Relaxed structures from a DFT study of Sr in place of Hf at the 180° domain wall on (100) in polar orthorhombic (Pca21) HfO2

They can include metastable forms and reference structures, such as a clean host or a free molecule. Learned potentials proposed many of the starting structures, and made any amorphous part.

The defect with the wall at one place (Hf63O128Sr, charge -2), relaxed in r2SCAN+rVV10:
192
Lattice="5.0433 5.0175 0 -5.0433 5.0175 0 0.0001 -0.3324 41.897" pbc="T T T"
O -1.265 3.903 0.138
O 3.778 3.902 0.139
O -3.826 6.085 0.54
O 1.216 6.084 0.54
Hf -0.2 2.417 1.139
Hf -0.2 7.434 1.14
Hf -2.677 4.729 1.481
Hf 2.367 4.729 1.481
O -1.01 5.818 2.123
O 4.034 5.818 2.123
O 1.092 3.361 2.521
O 1.092 8.378 2.522
O -1.439 3.385 2.736
O -1.439 8.403 2.736
O -3.456 5.734 3.228
O 1.587 5.734 3.228
Hf -0.188 4.742 3.761
Hf -0.188 9.759 3.761
Hf 2.344 2.38 4.093
Hf 2.344 7.398 4.093
O -0.9 1.392 4.667
O -0.9 6.409 4.667
O 1.084 3.743 5.145
O 1.084 8.761 5.145
O -1.435 3.749 5.334
O 3.608 3.749 5.334
O -3.404 6.406 5.85
O 1.64 6.406 5.85
Hf -0.181 2.374 6.381
Hf -0.181 7.392 6.381
Hf -2.7 4.71 6.71
Hf 2.344 4.71 6.71
O -0.875 5.688 7.247
O 4.168 5.688 7.247
O 1.094 3.331 7.761
O 1.094 8.349 7.761
O -1.431 3.332 7.94
O -1.431 8.35 7.94
O -3.401 5.681 8.455
O 1.642 5.681 8.455
Hf -0.173 4.686 8.997
Hf -0.173 9.704 8.997
Hf 2.346 2.356 9.327
Hf 2.346 7.373 9.327
O -0.882 1.357 9.851
O -0.883 6.374 9.851
O 1.09 3.711 10.368
O 1.09 8.729 10.367
O -1.427 3.703 10.559
O 3.616 3.703 10.559
O -3.411 6.36 11.034
O 1.632 6.36 11.034
Hf -0.173 2.319 11.615
Hf -0.173 7.336 11.615
Hf -2.703 4.683 11.946
Hf 2.34 4.683 11.946
O -0.924 5.668 12.481
O 4.119 5.668 12.48
O 1.098 3.301 12.962
O 1.099 8.319 12.961
O -1.422 3.285 13.183
O -1.422 8.303 13.182
O -3.528 5.726 13.577
O 1.515 5.726 13.577
Hf -0.137 4.627 14.234
Hf -0.137 9.644 14.233
Hf 2.342 2.304 14.565
Hf 2.343 7.321 14.565
O -1.305 5.955 15.172
O 3.738 5.953 15.172
O -3.783 3.764 15.561
O 1.26 3.765 15.565
O -1.24 3.498 15.785
O -1.241 8.515 15.784
O 1.313 1.295 16.144
O 1.314 6.312 16.145
Hf -2.32 4.951 16.849
Hf 2.724 4.95 16.849
Hf 0.169 2.626 17.18
Hf 0.168 7.641 17.178
O -1.504 1.549 17.74
O -1.506 6.567 17.742
O -3.598 3.98 18.16
O 1.446 3.981 18.17
O -1.072 3.958 18.385
O 3.971 3.958 18.379
O 0.949 1.586 18.839
O 0.948 6.601 18.841
Hf -2.313 2.585 19.466
Hf 2.731 2.587 19.468
Hf -4.849 4.946 19.797
Hf 0.196 4.944 19.803
O -1.613 5.913 20.294
O 3.422 5.908 20.291
O -3.593 3.558 20.771
O 1.451 3.552 20.8
O -1.062 3.557 20.983
O -1.064 8.569 20.97
O 0.903 0.911 21.473
O 0.905 5.913 21.486
Hf -2.331 4.899 22.081
Hf 2.721 4.899 22.085
Hf 0.187 2.573 22.435
Hf 0.182 7.579 22.425
O -1.633 1.591 22.873
O -1.636 6.597 22.895
O -3.614 3.936 23.362
O 1.444 3.951 23.444
O -1.091 3.931 23.599
O 3.967 3.949 23.552
O 0.898 1.562 24.097
O 0.86 6.598 24.132
Hf -2.352 2.59 24.692
Hf 2.732 2.563 24.709
Hf -4.899 4.928 25.026
Hf 0.192 4.853 25.084
O 3.429 5.975 25.526
O -1.587 5.926 25.597
O -3.545 3.656 25.932
O 1.401 3.326 26.074
O 3.862 3.644 26.088
O -1.084 3.539 26.265
O 1.015 5.657 26.682
O 0.737 0.772 26.847
Hf -2.426 4.858 27.349
Hf 2.723 4.864 27.321
Sr 0.137 7.5 27.611
Hf 0.161 2.539 27.675
O -1.725 1.598 28.177
O -2.015 6.574 28.231
O 1.409 3.904 28.72
O -1.077 3.941 28.881
O -3.549 4.05 28.906
O 3.853 3.986 29.012
O 0.68 1.639 29.543
O 0.953 6.504 29.623
Hf -2.355 2.539 29.944
Hf 2.635 2.538 29.938
Hf -4.889 4.853 30.3
Hf 0.168 4.853 30.294
O -1.664 5.858 30.858
O 3.374 5.885 30.926
O -3.611 3.465 31.444
O 1.426 3.501 31.396
O -1.095 3.488 31.56
O -1.095 8.505 31.581
O 0.878 0.817 32.117
O 0.82 5.79 32.179
Hf -2.347 4.856 32.556
Hf 2.686 4.865 32.566
Hf 0.17 2.52 32.901
Hf 0.178 7.538 32.908
O -1.644 1.522 33.51
O -1.66 6.54 33.496
O -3.599 3.879 34.029
O 1.439 3.858 34.019
O -1.086 3.883 34.181
O 3.955 3.88 34.192
O 0.861 1.527 34.724
O 0.872 6.55 34.739
Hf -2.338 2.5 35.19
Hf 2.7 2.491 35.183
Hf -4.852 4.825 35.521
Hf 0.194 4.827 35.516
O -1.636 5.819 36.114
O 3.406 5.824 36.12
O -3.596 3.458 36.632
O 1.446 3.459 36.624
O -1.074 3.454 36.806
O -1.075 8.471 36.81
O 0.903 0.787 37.307
O 0.896 5.8 37.311
Hf -2.333 4.829 37.805
Hf 2.708 4.829 37.805
Hf 0.202 2.471 38.138
Hf 0.201 7.488 38.139
O -1.574 1.464 38.748
O -1.575 6.481 38.748
O -3.59 3.816 39.224
O 1.453 3.814 39.222
O -1.078 3.847 39.433
O 3.964 3.846 39.435
O 1.012 1.395 39.857
O 1.014 6.413 39.858
Hf -2.35 2.47 40.423
Hf 2.692 2.469 40.423
Hf -4.831 4.784 40.761
Hf 0.213 4.784 40.761
O -1.216 1.11 41.439
O -1.215 6.128 41.438
O 1.271 3.302 41.819
O 1.271 8.319 41.82

The defect with the wall at one place (Hf63O128Sr, charge -2), relaxed in r2SCAN+rVV10:
192
Lattice="5.0433 5.0175 0 -5.0433 5.0175 0 0.0001 -0.3324 41.897" pbc="T T T"
O -1.279 3.882 0.07
O 3.764 3.884 0.068
O -3.829 6.089 0.425
O 1.216 6.09 0.424
Hf -0.196 2.434 1.139
Hf -0.195 7.452 1.137
Hf -2.682 4.761 1.468
Hf 2.36 4.762 1.467
O -1.002 5.829 2.022
O 4.034 5.835 2.026
O 1.087 8.419 2.448
O 1.085 3.403 2.452
O -1.439 3.428 2.668
O -1.44 8.443 2.66
O -3.457 5.802 3.121
O 1.584 5.796 3.127
Hf -0.199 4.797 3.76
Hf 4.847 4.795 3.755
Hf 2.337 2.445 4.085
Hf 2.343 7.453 4.091
O -0.881 1.474 4.579
O -0.893 6.497 4.564
O 1.083 3.833 5.081
O 1.086 8.847 5.069
O -1.442 3.813 5.264
O 3.596 3.834 5.255
O -3.414 6.485 5.757
O 1.645 6.486 5.77
Hf -0.174 2.48 6.38
Hf -0.18 7.498 6.372
Hf -2.684 4.823 6.71
Hf 2.348 4.814 6.721
O -0.826 5.752 7.107
O 4.157 5.797 7.17
O 1.097 3.449 7.713
O 1.097 8.467 7.691
O -1.43 8.443 7.839
O -1.424 3.461 7.886
O -3.377 5.848 8.35
O 1.66 5.821 8.418
Hf -0.168 4.814 8.986
Hf 4.89 4.813 8.979
Hf 2.356 2.498 9.336
Hf 2.409 7.514 9.341
O -0.68 1.597 9.739
O -0.955 6.461 9.662
O -3.85 3.945 10.265
O 1.079 3.9 10.398
O 3.55 4.01 10.374
O -1.408 3.862 10.56
O 2.016 6.534 11.049
O -3.318 6.575 11.105
Hf -0.16 2.5 11.605
Sr -0.135 7.462 11.669
Hf 2.428 4.818 11.93
Hf -2.72 4.824 11.959
O -0.736 0.732 12.433
O -1.011 5.617 12.596
O 1.085 3.501 13.016
O -1.4 3.286 13.204
O 1.182 8.623 13.193
O 3.547 3.616 13.344
O 1.592 5.886 13.686
O -3.425 5.935 13.758
Hf -0.19 4.815 14.196
Hf 4.9 4.889 14.254
Hf 2.354 2.553 14.588
Hf 2.314 7.543 14.572
O -0.852 6.566 15.142
O -0.89 1.529 15.177
O -3.965 3.912 15.731
O 1.092 3.893 15.684
O -1.444 3.916 15.828
O 3.614 3.902 15.909
O 1.646 1.557 16.416
O 1.647 6.563 16.394
Hf -0.186 2.536 16.841
Hf -0.181 7.542 16.851
Hf -2.715 4.861 17.195
Hf 2.337 4.861 17.199
O -0.882 0.858 17.79
O -0.884 5.86 17.777
O 1.067 3.514 18.304
O 1.069 8.526 18.317
O -1.448 3.504 18.458
O 3.596 3.509 18.486
O -3.393 5.855 19.018
O 1.643 5.86 19.017
Hf -0.194 4.894 19.469
Hf 4.852 4.895 19.474
Hf -2.72 2.559 19.81
Hf 2.323 2.558 19.812
O -0.884 1.576 20.394
O -0.884 6.591 20.392
O -3.973 3.934 20.916
O 1.069 3.934 20.911
O -1.453 3.941 21.075
O 3.591 3.94 21.085
O 1.63 1.595 21.618
O 1.631 6.613 21.615
Hf -0.195 2.577 22.091
Hf -0.194 7.593 22.091
Hf -2.725 4.904 22.425
Hf 2.319 4.905 22.426
O -0.908 0.898 23.007
O -0.908 5.914 23.005
O 1.059 3.559 23.515
O 1.059 8.576 23.517
O -1.457 3.557 23.701
O 3.587 3.558 23.705
O -3.434 5.915 24.194
O 1.609 5.916 24.194
Hf -0.202 4.948 24.712
Hf 4.842 4.948 24.713
Hf -2.736 2.587 25.044
Hf 2.307 2.587 25.044
O -0.955 1.592 25.642
O -0.955 6.61 25.642
O -3.977 3.961 26.107
O 1.067 3.961 26.107
O -1.452 3.983 26.326
O 3.591 3.983 26.327
O 1.493 1.548 26.74
O 1.493 6.566 26.74
Hf -0.173 2.631 27.331
Hf -0.173 7.648 27.332
Hf -2.732 4.956 27.661
Hf 2.312 4.956 27.661
O -1.327 1.302 28.335
O -1.327 6.319 28.335
O 1.231 3.502 28.704
O 1.231 8.519 28.704
O -1.27 3.766 28.929
O 3.773 3.766 28.929
O -3.75 5.961 29.308
O 1.293 5.961 29.308
Hf -2.352 2.309 29.945
Hf -2.352 7.326 29.945
Hf 0.131 4.633 30.275
Hf 0.131 9.65 30.275
O -1.525 5.727 30.905
O 3.518 5.727 30.905
O 1.412 3.286 31.304
O 1.412 8.304 31.304
O -1.108 3.308 31.53
O -1.108 8.325 31.53
O -4.125 5.674 31.997
O 0.918 5.674 31.997
Hf -2.349 4.685 32.564
Hf 2.695 4.685 32.564
Hf 0.164 2.319 32.892
Hf 0.164 7.336 32.892
O -1.638 6.361 33.453
O 3.405 6.361 33.453
O -3.627 3.707 33.925
O 1.416 3.707 33.925
O -1.102 3.709 34.127
O 3.942 3.709 34.127
O 0.882 1.353 34.623
O 0.882 6.37 34.623
Hf -2.358 2.362 35.186
Hf -2.357 7.38 35.186
Hf -4.88 4.69 35.51
Hf 0.163 4.69 35.51
O -1.641 5.694 36.039
O 3.403 5.694 36.039
O -3.624 3.338 36.543
O 1.42 3.338 36.544
O -1.105 3.346 36.745
O -1.105 8.363 36.744
O 0.886 0.692 37.21
O 0.887 5.709 37.209
Hf -2.356 4.731 37.803
Hf 2.688 4.731 37.803
Hf 0.175 2.364 38.132
Hf 0.175 7.381 38.132
O -1.6 1.378 38.665
O -1.6 6.396 38.665
O -3.625 3.744 39.141
O 1.418 3.744 39.142
O -1.105 3.762 39.367
O 3.939 3.762 39.366
O 1.006 1.319 39.754
O 1.005 6.336 39.754
Hf -2.388 2.419 40.422
Hf 2.656 2.42 40.421
Hf -4.866 4.744 40.751
Hf 0.177 4.744 40.751
O -1.213 1.097 41.355
O -1.214 6.114 41.354
O 1.262 3.286 41.745
O 1.262 8.304 41.743

The defect with the wall at one place (Hf63O128Sr, charge -2), relaxed in r2SCAN+rVV10:
192
Lattice="5.0433 5.0175 0 -5.0433 5.0175 0 0.0001 -0.3324 41.897" pbc="T T T"
O -1.262 3.9 0.117
O 3.781 3.9 0.117
O -3.822 6.085 0.511
O 1.221 6.085 0.511
Hf -0.2 2.414 1.137
Hf -0.2 7.431 1.137
Hf -2.679 4.727 1.477
Hf 2.365 4.727 1.477
O -1.009 5.811 2.091
O 4.034 5.812 2.091
O 1.09 3.356 2.498
O 1.09 8.373 2.498
O -1.441 3.383 2.714
O -1.441 8.401 2.714
O -3.459 5.732 3.198
O 1.584 5.732 3.198
Hf -0.19 4.735 3.759
Hf -0.19 9.753 3.759
Hf 2.342 2.375 4.091
Hf 2.342 7.392 4.091
O -0.9 1.39 4.638
O -0.901 6.408 4.638
O 1.081 3.741 5.122
O 1.081 8.759 5.122
O -1.438 3.742 5.312
O 3.605 3.743 5.312
O -3.407 6.399 5.821
O 1.636 6.399 5.821
Hf -0.186 2.37 6.379
Hf -0.185 7.388 6.379
Hf -2.702 4.707 6.709
Hf 2.341 4.707 6.708
O -0.876 5.681 7.218
O 4.166 5.682 7.218
O 1.091 3.324 7.739
O 1.092 8.341 7.738
O -1.434 3.33 7.917
O -1.434 8.347 7.916
O -3.404 5.679 8.427
O 1.639 5.678 8.427
Hf -0.176 4.678 8.996
Hf -0.176 9.696 8.995
Hf 2.344 2.349 9.325
Hf 2.345 7.366 9.326
O -0.881 1.355 9.823
O -0.885 6.371 9.823
O 1.088 3.708 10.349
O 1.089 8.726 10.344
O -1.429 3.694 10.538
O 3.613 3.697 10.534
O -3.413 6.353 11.007
O 1.629 6.35 11.006
Hf -0.175 2.314 11.616
Hf -0.177 7.331 11.612
Hf -2.704 4.68 11.946
Hf 2.337 4.677 11.947
O -0.923 5.659 12.454
O 4.115 5.661 12.452
O 1.095 3.294 12.948
O 1.098 8.31 12.934
O -1.424 3.282 13.165
O -1.427 8.295 13.156
O -3.534 5.725 13.548
O 1.509 5.722 13.552
Hf -0.138 4.618 14.238
Hf -0.137 9.63 14.228
Hf 2.337 2.298 14.569
Hf 2.344 7.311 14.564
O -1.312 5.945 15.148
O 3.733 5.937 15.147
O -3.786 3.756 15.523
O 1.257 3.762 15.559
O -1.241 3.487 15.773
O -1.248 8.497 15.757
O 1.304 1.292 16.12
O 1.313 6.303 16.122
Hf -2.331 4.94 16.847
Hf 2.725 4.937 16.847
Hf 0.168 2.617 17.197
Hf 0.161 7.617 17.177
O -1.502 1.537 17.723
O -1.513 6.546 17.741
O -3.617 3.968 18.095
O 1.441 3.987 18.18
O 3.97 3.965 18.331
O -1.091 3.945 18.384
O 0.97 1.567 18.818
O 0.928 6.601 18.846
Hf -2.346 2.611 19.459
Hf 2.747 2.589 19.474
Hf 0.194 4.897 19.844
Hf -4.897 4.98 19.782
O 3.474 6.038 20.33
O -1.551 5.982 20.396
O -3.545 3.699 20.677
O 1.393 3.363 20.817
O 3.863 3.691 20.858
O -1.083 3.591 21.044
O 1.051 5.717 21.415
O 0.761 0.817 21.605
Hf -2.424 4.896 22.118
Hf 2.734 4.905 22.092
Hf 0.161 2.577 22.435
Sr 0.138 7.533 22.37
O -1.712 1.632 22.953
O -2.002 6.605 23.009
O 1.41 3.941 23.475
O -1.076 3.976 23.653
O -3.549 4.083 23.67
O 3.856 4.022 23.778
O 0.687 1.675 24.308
O 0.957 6.537 24.384
Hf -2.354 2.578 24.712
Hf 2.636 2.575 24.705
Hf -4.888 4.892 25.066
Hf 0.167 4.892 25.06
O -1.663 5.896 25.628
O 3.376 5.921 25.693
O -3.613 3.504 26.211
O 1.423 3.54 26.162
O -1.097 3.524 26.327
O -1.096 8.542 26.346
O 0.876 0.855 26.887
O 0.818 5.829 26.948
Hf -2.349 4.893 27.323
Hf 2.685 4.902 27.332
Hf 0.168 2.559 27.668
Hf 0.174 7.577 27.675
O -1.652 1.564 28.273
O -1.668 6.582 28.26
O -3.602 3.917 28.8
O 1.437 3.897 28.79
O -1.087 3.924 28.941
O 3.954 3.921 28.951
O 0.849 1.568 29.5
O 0.859 6.591 29.515
Hf 2.697 2.529 29.947
Hf -2.342 2.537 29.953
Hf -4.86 4.863 30.29
Hf 0.185 4.865 30.285
O -1.658 5.843 30.867
O 3.383 5.847 30.872
O -3.604 3.491 31.405
O 1.439 3.492 31.397
O -1.08 3.481 31.552
O -1.082 8.498 31.555
O 0.87 0.81 32.106
O 0.865 5.823 32.109
Hf -2.338 4.851 32.565
Hf 2.703 4.851 32.564
Hf 0.188 2.521 32.904
Hf 0.188 7.538 32.905
O -1.641 1.524 33.476
O -1.642 6.542 33.476
O -3.594 3.873 34.005
O 1.449 3.871 34.004
O -1.078 3.878 34.166
O 3.965 3.878 34.168
O 0.878 1.524 34.702
O 0.879 6.542 34.703
Hf -2.331 2.493 35.185
Hf 2.712 2.493 35.185
Hf -4.844 4.826 35.518
Hf 0.2 4.826 35.518
O -1.628 5.817 36.09
O 3.415 5.817 36.091
O -3.59 3.455 36.605
O 1.453 3.455 36.604
O -1.068 3.455 36.787
O -1.068 8.473 36.787
O 0.91 0.786 37.28
O 0.909 5.803 37.281
Hf -2.328 4.825 37.804
Hf 2.715 4.825 37.804
Hf 0.206 2.466 38.136
Hf 0.206 7.484 38.136
O -1.57 1.465 38.718
O -1.57 6.482 38.718
O -3.587 3.815 39.199
O 1.457 3.815 39.199
O -1.075 3.844 39.412
O 3.968 3.843 39.413
O 1.021 1.39 39.827
O 1.021 6.408 39.827
Hf -2.349 2.47 40.419
Hf 2.695 2.47 40.419
Hf -4.828 4.783 40.758
Hf 0.216 4.783 40.758
O -1.209 1.111 41.406
O -1.209 6.128 41.406
O 1.276 3.299 41.795
O 1.276 8.317 41.795

The defect with the wall at one place (Hf63O128Sr, charge -2), relaxed in r2SCAN+rVV10:
192
Lattice="5.0433 5.0175 0 -5.0433 5.0175 0 0.0001 -0.3324 41.897" pbc="T T T"
O -1.269 3.896 0.116
O 3.774 3.896 0.117
O -3.831 6.09 0.498
O 1.212 6.09 0.498
Hf -0.19 2.436 1.14
Hf -0.19 7.454 1.14
Hf -2.673 4.758 1.471
Hf 2.37 4.758 1.471
O -1.012 5.848 2.089
O 4.031 5.848 2.089
O 1.088 3.41 2.496
O 1.088 8.427 2.496
O -1.436 3.429 2.715
O -1.436 8.447 2.715
O -3.457 5.795 3.189
O 1.587 5.795 3.189
Hf -0.195 4.806 3.757
Hf 4.848 4.806 3.757
Hf 2.337 2.443 4.088
Hf 2.337 7.461 4.088
O -0.897 1.472 4.633
O -0.898 6.49 4.633
O 1.082 3.83 5.119
O 1.082 8.847 5.119
O -1.445 3.833 5.306
O 3.598 3.833 5.306
O -3.414 6.496 5.82
O 1.63 6.496 5.82
Hf -0.188 2.482 6.375
Hf -0.188 7.499 6.375
Hf -2.704 4.809 6.707
Hf 2.339 4.809 6.707
O -0.881 5.796 7.21
O 4.161 5.796 7.21
O 1.081 3.449 7.74
O 1.081 8.466 7.739
O -1.439 3.453 7.909
O -1.439 8.47 7.908
O -3.397 5.809 8.428
O 1.645 5.809 8.428
Hf -0.188 4.83 8.988
Hf 4.856 4.83 8.987
Hf 2.336 2.491 9.324
Hf 2.337 7.508 9.325
O -0.873 1.522 9.809
O -0.875 6.538 9.809
O -3.96 3.878 10.344
O 1.082 3.878 10.347
O -1.442 3.868 10.515
O 3.601 3.869 10.512
O -3.407 6.54 11.03
O 1.637 6.538 11.027
Hf -0.184 2.521 11.607
Hf -0.184 7.538 11.606
Hf -2.705 4.849 11.939
Hf 2.336 4.846 11.937
O -0.889 0.822 12.416
O -0.883 5.838 12.417
O 1.081 8.502 12.946
O 1.079 3.484 12.954
O -1.438 3.503 13.137
O 3.602 3.495 13.13
O -3.421 5.863 13.608
O 1.623 5.86 13.606
Hf -0.182 4.88 14.226
Hf 4.856 4.879 14.222
Hf 2.326 2.516 14.562
Hf 2.333 7.532 14.558
O -0.923 1.543 15.047
O -0.939 6.548 15.047
O -3.954 3.903 15.529
O 1.085 3.901 15.551
O 3.605 3.917 15.746
O -1.433 3.913 15.77
O 1.505 6.484 16.145
O 1.503 1.471 16.169
Hf -0.149 2.584 16.848
Hf -0.152 7.6 16.828
Hf -2.707 4.896 17.184
Hf 2.327 4.899 17.187
O -1.293 1.235 17.746
O -1.296 6.259 17.76
O 1.236 8.442 18.104
O 1.252 3.417 18.162
O 3.793 3.72 18.342
O -1.264 3.697 18.392
O 1.32 5.881 18.733
O -3.678 5.87 18.775
Hf -2.355 2.262 19.458
Hf -2.285 7.262 19.47
Hf 0.185 4.499 19.835
Hf 0.126 9.631 19.777
O -1.42 5.719 20.445
O 3.626 5.805 20.385
O 1.489 8.355 20.668
O 1.333 2.96 20.751
O -1.213 8.402 20.884
O -1.097 3.299 21.08
O 1.14 5.406 21.33
O -4.245 5.49 21.612
Hf -2.419 4.598 22.121
Hf 2.775 4.635 22.118
Hf 0.168 2.249 22.42
Sr 0.139 7.181 22.354
O -1.988 6.294 23.033
O 3.358 6.356 22.982
O 1.424 3.646 23.432
O -1.057 3.684 23.669
O -3.542 3.781 23.668
O 3.88 3.725 23.786
O 0.709 1.393 24.306
O 0.993 6.244 24.373
Hf -2.341 2.322 24.726
Hf -2.401 7.323 24.703
Hf 0.173 4.622 25.058
Hf 0.169 9.636 25.069
O -1.639 5.646 25.636
O 3.405 5.67 25.697
O 1.436 3.301 26.155
O 1.445 8.279 26.216
O -1.089 3.281 26.339
O -1.087 8.298 26.357
O -4.152 5.64 26.888
O 0.829 5.599 26.948
Hf -2.335 4.67 27.332
Hf 2.697 4.678 27.334
Hf 0.18 2.326 27.672
Hf 0.185 7.346 27.681
O -1.663 6.367 28.269
O 3.396 6.367 28.279
O -3.599 3.713 28.802
O 1.44 3.689 28.788
O -1.078 3.718 28.944
O 3.961 3.716 28.955
O 0.859 1.369 29.504
O 0.871 6.393 29.52
Hf -2.337 2.35 29.956
Hf -2.343 7.361 29.95
Hf -4.857 4.671 30.293
Hf 0.188 4.673 30.287
O -1.646 5.668 30.87
O 3.396 5.672 30.876
O 1.447 3.325 31.4
O 1.448 8.341 31.408
O -1.078 3.314 31.556
O -1.08 8.331 31.56
O 0.871 0.651 32.107
O 0.865 5.664 32.111
Hf -2.333 4.703 32.568
Hf 2.708 4.703 32.568
Hf 0.192 2.366 32.907
Hf 0.192 7.383 32.908
O -1.646 1.386 33.48
O -1.647 6.404 33.48
O -3.598 3.743 34.006
O 1.445 3.741 34.004
O -1.076 3.748 34.166
O 3.966 3.748 34.168
O 0.881 1.402 34.705
O 0.882 6.42 34.706
Hf -2.335 2.384 35.186
Hf -2.335 7.401 35.186
Hf -4.849 4.711 35.52
Hf 0.194 4.711 35.52
O -1.626 5.717 36.091
O 3.417 5.717 36.092
O -3.591 3.361 36.606
O 1.452 3.362 36.605
O -1.075 3.362 36.788
O -1.076 8.38 36.789
O 0.901 0.702 37.281
O 0.9 5.719 37.281
Hf -2.331 4.751 37.806
Hf 2.712 4.751 37.806
Hf 0.202 2.389 38.138
Hf 0.202 7.407 38.138
O -1.581 1.397 38.725
O -1.581 6.415 38.725
O -3.601 3.765 39.196
O 1.442 3.764 39.196
O -1.082 3.785 39.412
O 3.961 3.785 39.412
O 1.014 1.349 39.826
O 1.015 6.366 39.826
Hf -2.363 2.433 40.423
Hf 2.681 2.433 40.423
Hf -4.847 4.756 40.755
Hf 0.196 4.756 40.755
O -1.21 1.101 41.417
O -1.21 6.118 41.417
O 1.274 3.297 41.792
O 1.274 8.315 41.792

The defect with the wall at one place (Hf63O128Sr, charge -2), relaxed in r2SCAN+rVV10:
192
Lattice="5.0433 5.0175 0 -5.0433 5.0175 0 0.0001 -0.3324 41.897" pbc="T T T"
O -1.273 3.891 0.117
O 3.77 3.891 0.117
O -3.83 6.082 0.501
O 1.213 6.082 0.501
Hf -0.197 2.42 1.141
Hf -0.197 7.437 1.141
Hf -2.675 4.739 1.476
Hf 2.368 4.739 1.476
O -1.004 5.82 2.093
O 4.039 5.82 2.093
O 1.098 3.371 2.495
O 1.098 8.389 2.495
O -1.43 3.398 2.713
O -1.43 8.415 2.713
O -3.448 5.754 3.193
O 1.596 5.754 3.193
Hf -0.177 4.754 3.76
Hf -0.177 9.771 3.76
Hf 2.361 2.393 4.092
Hf 2.361 7.41 4.092
O -0.876 1.417 4.636
O -0.876 6.434 4.636
O 1.107 3.769 5.119
O 1.107 8.786 5.119
O -1.414 3.77 5.308
O 3.629 3.77 5.307
O -3.378 6.428 5.824
O 1.666 6.428 5.824
Hf -0.153 2.407 6.379
Hf -0.153 7.425 6.379
Hf -2.665 4.739 6.712
Hf 2.378 4.739 6.711
O -0.834 5.714 7.214
O 4.209 5.714 7.214
O 1.129 3.362 7.74
O 1.129 8.38 7.74
O -1.394 3.368 7.91
O -1.395 8.385 7.909
O -3.348 5.719 8.437
O 1.695 5.718 8.436
Hf -0.13 4.726 8.993
Hf -0.13 9.743 8.993
Hf 2.398 2.393 9.331
Hf 2.398 7.41 9.331
O -0.809 1.419 9.811
O -0.811 6.436 9.812
O 1.147 8.786 10.35
O 1.146 3.768 10.351
O -1.374 3.757 10.516
O 3.67 3.759 10.513
O -3.326 6.424 11.042
O 1.718 6.423 11.039
Hf -0.111 2.395 11.61
Hf -0.111 7.413 11.61
Hf -2.626 4.729 11.947
Hf 2.417 4.728 11.948
O -0.791 5.701 12.418
O 4.25 5.702 12.418
O 1.167 3.343 12.956
O 1.169 8.362 12.954
O -1.352 3.364 13.13
O -1.355 8.374 13.124
O -3.316 5.708 13.64
O 1.725 5.71 13.635
Hf -0.088 4.709 14.231
Hf -0.089 9.729 14.23
Hf 2.432 2.369 14.564
Hf 2.44 7.397 14.568
O -0.78 1.397 15.041
O -0.8 6.398 15.04
O 1.183 3.745 15.558
O -3.849 3.761 15.555
O 3.717 3.733 15.732
O -1.33 3.733 15.771
O -3.308 6.404 16.243
O 1.708 6.38 16.194
Hf -0.072 7.391 16.846
Hf -0.073 2.382 16.884
Hf 2.439 4.707 17.149
Hf -2.584 4.73 17.208
O -0.834 0.698 17.672
O -0.81 5.739 17.72
O 1.196 8.373 18.139
O 1.192 3.384 18.168
O -1.307 3.384 18.422
O -1.335 8.331 18.364
O 1.686 5.791 18.698
O -3.452 5.78 18.774
Hf -0.093 9.713 19.472
Hf 0.037 4.825 19.564
Hf 2.386 2.331 19.79
Hf 2.484 7.379 19.782
O -0.961 1.236 20.419
O -1.228 6.078 20.469
O -3.742 3.768 20.693
O 1.141 3.592 20.785
O 3.641 3.752 20.882
O -1.275 3.618 21.093
O 1.403 6.063 21.06
O 1.398 1.264 21.435
Hf -2.466 4.843 22.183
Hf 2.534 4.832 22.16
Hf -0.011 2.435 22.294
Sr 0.028 7.456 22.297
O 3.334 6.489 22.98
O -1.73 6.321 23.261
O 1.299 3.776 23.373
O -3.634 3.964 23.612
O -1.137 3.771 23.719
O 3.758 3.914 23.786
O 0.706 1.496 24.179
O 0.996 6.336 24.24
Hf -2.427 2.47 24.721
Hf 2.549 2.463 24.689
Hf -4.966 4.801 25.043
Hf 0.03 4.834 25.039
O -1.712 5.837 25.722
O 3.362 5.857 25.702
O 1.307 3.48 26.112
O 1.329 8.438 26.168
O -1.201 3.447 26.358
O -1.201 8.456 26.35
O 0.811 0.789 26.854
O 0.772 5.789 26.896
Hf -2.441 4.81 27.345
Hf 2.596 4.824 27.315
Hf 0.078 2.475 27.655
Hf 0.076 7.495 27.669
O -1.729 6.487 28.287
O 3.317 6.491 28.275
O -3.7 3.828 28.786
O 1.347 3.818 28.763
O -1.175 3.84 28.955
O 3.863 3.847 28.955
O 0.781 1.484 29.486
O 0.789 6.504 29.499
Hf 2.615 2.46 29.948
Hf -2.425 2.457 29.953
Hf -4.942 4.791 30.288
Hf 0.103 4.793 30.285
O -1.723 5.783 30.873
O 3.318 5.784 30.874
O -3.678 3.43 31.397
O 1.364 3.433 31.389
O -1.155 3.418 31.56
O -1.156 8.436 31.561
O 0.803 0.753 32.099
O 0.799 5.767 32.103
Hf -2.407 4.796 32.567
Hf 2.635 4.795 32.568
Hf 0.122 2.462 32.906
Hf 0.122 7.479 32.906
O -1.702 1.467 33.477
O -1.703 6.484 33.478
O -3.657 3.818 34.002
O 1.386 3.817 34
O -1.137 3.826 34.171
O 3.905 3.826 34.172
O 0.824 1.474 34.699
O 0.826 6.491 34.7
Hf -2.387 2.447 35.188
Hf 2.656 2.446 35.188
Hf -4.898 4.778 35.521
Hf 0.146 4.779 35.521
O -1.673 5.778 36.09
O 3.37 5.778 36.09
O -3.636 3.417 36.604
O 1.407 3.418 36.603
O -1.115 3.416 36.792
O -1.115 8.434 36.792
O 0.867 0.751 37.278
O 0.866 5.768 37.278
Hf -2.369 4.794 37.809
Hf 2.674 4.794 37.808
Hf 0.17 2.434 38.14
Hf 0.169 7.452 38.14
O -1.603 1.431 38.722
O -1.603 6.449 38.722
O -3.62 3.787 39.199
O 1.423 3.787 39.198
O -1.105 3.815 39.416
O 3.938 3.815 39.416
O 0.995 1.368 39.823
O 0.995 6.385 39.823
Hf -2.376 2.446 40.426
Hf 2.668 2.446 40.426
Hf -4.854 4.765 40.76
Hf 0.189 4.765 40.76
O -1.223 1.102 41.415
O -1.223 6.12 41.415
O 1.264 3.295 41.794
O 1.264 8.313 41.794
